Relaxed surfaces of HoCl2F (C2/c)

Miller indices refer to the conventional cell with roughly a = 8.9 Å, b = 5.8 Å, c = 6.8 Å, beta = 109.7°. A slab's termination, or an adsorbate's site, needn't be the most stable one. Unless it was free, the lattice is the bulk crystal's, which may come from another functional.

A (100) slab (12 Cl, 6 F and 6 Ho atoms), relaxed in r2SCAN+rVV10:
24
Lattice="5.6972 0 0 0 6.7427 0 0 0 26.7529" pbc="T T F"
Cl 2.98 0.215 7.716
Cl 2.717 3.586 7.716
F 0.048 0.417 9.056
F 5.649 3.789 9.056
Ho 4.296 2.062 9.257
Ho 1.401 5.434 9.257
Cl 2.734 0.493 10.875
Cl 2.963 3.865 10.875
Cl 5.594 2.147 11.774
Cl 0.103 5.519 11.774
Ho 1.526 0.544 13.376
F 2.849 2.23 13.376
Ho 4.171 3.916 13.376
F 2.849 5.601 13.376
Cl 0.103 2.313 14.979
Cl 5.594 5.684 14.979
Cl 2.734 0.595 15.878
Cl 2.963 3.967 15.878
Ho 1.401 2.398 17.496
Ho 4.296 5.769 17.496
F 0.048 0.671 17.697
F 5.649 4.042 17.697
Cl 2.98 0.874 19.037
Cl 2.717 4.245 19.037

A (001) slab (24 Cl, 12 F and 12 Ho atoms), relaxed in r2SCAN+rVV10:
48
Lattice="5.2413 0 0 0.9515 9.5646 0 0 0 34.3491" pbc="T T F"
Cl 1.041 3.48 7.406
F 3.273 0.872 7.758
Cl 4.673 6.908 8.178
Ho 4.184 9.279 9.313
Ho 0.536 4.809 9.351
Cl 3.321 4.181 10.005
Cl 1.551 9.148 10.033
F 3.23 1.191 10.901
F 1.26 6.176 10.861
Cl 0.74 3.013 11.43
Cl 4.033 7.665 11.594
Ho 3.457 2.686 12.378
Ho 1.425 7.509 12.484
Cl 4.917 0.403 13.321
Cl 2.734 5.152 13.345
F 2.311 1.877 13.987
F 5.467 6.674 14.054
Cl 4.991 3.375 14.648
Cl 2.89 8.177 14.703
Ho 1.126 1.1 15.593
Ho 4.235 5.851 15.592
Cl 3.79 0.776 16.505
Cl 1.644 5.567 16.519
F 1.374 2.523 17.165
F 4.465 7.271 17.184
Cl 4.194 4.228 17.83
Cl 2.049 9.018 17.844
Ho 1.603 3.943 18.757
Ho 4.712 8.694 18.756
Cl 2.949 1.617 19.646
Cl 0.848 6.419 19.701
F 0.371 3.12 20.296
F 3.527 7.917 20.362
Cl 3.104 4.642 21.005
Cl 6.162 9.391 21.028
Ho 4.413 2.286 21.865
Ho 2.381 7.108 21.971
Cl 1.805 2.129 22.755
Cl 5.098 6.781 22.919
F 2.608 8.603 23.448
F 4.578 3.618 23.488
Cl 4.287 0.646 24.316
Cl 2.517 5.613 24.345
Ho 1.654 0.515 25.036
Ho 5.302 4.986 24.998
Cl 1.166 2.886 26.171
F 2.565 8.922 26.591
Cl 4.797 6.314 26.943

A (100) slab (20 Cl, 10 F and 10 Ho atoms), relaxed in r2SCAN+rVV10 with the first 12 atoms held:
40
Lattice="5.6972 0 0 0 6.7427 0 0 0 35.0218" pbc="T T F"
Cl 0.13 2.36 14.948
Cl 5.567 5.731 14.948
Cl 2.719 0.596 15.939
Cl 2.978 3.967 15.939
F 0 0.726 17.511
Ho 1.319 2.411 17.511
F 0 4.097 17.511
Ho 4.378 5.783 17.511
Cl 2.978 0.856 19.083
Cl 2.719 4.227 19.083
Cl 0.13 2.463 20.073
Cl 5.567 5.834 20.073
Cl 2.986 0.215 7.73
Cl 2.712 3.587 7.73
F 0.053 0.425 9.061
F 5.644 3.797 9.061
Ho 4.297 2.066 9.268
Ho 1.4 5.438 9.268
Cl 2.741 0.492 10.89
Cl 2.957 3.864 10.89
Cl 5.597 2.153 11.773
Cl 0.1 5.524 11.773
Ho 1.528 0.554 13.384
F 2.873 2.222 13.408
Ho 4.169 3.925 13.384
F 2.824 5.593 13.408
Ho 4.169 0.898 21.638
F 2.873 2.601 21.614
Ho 1.528 4.269 21.638
F 2.824 5.972 21.614
Cl 5.597 2.67 23.249
Cl 0.1 6.041 23.249
Cl 2.957 0.959 24.131
Cl 2.741 4.331 24.131
Ho 4.297 2.756 25.753
Ho 1.4 6.128 25.753
F 5.644 1.026 25.96
F 0.053 4.397 25.96
Cl 2.712 1.236 27.292
Cl 2.986 4.607 27.292
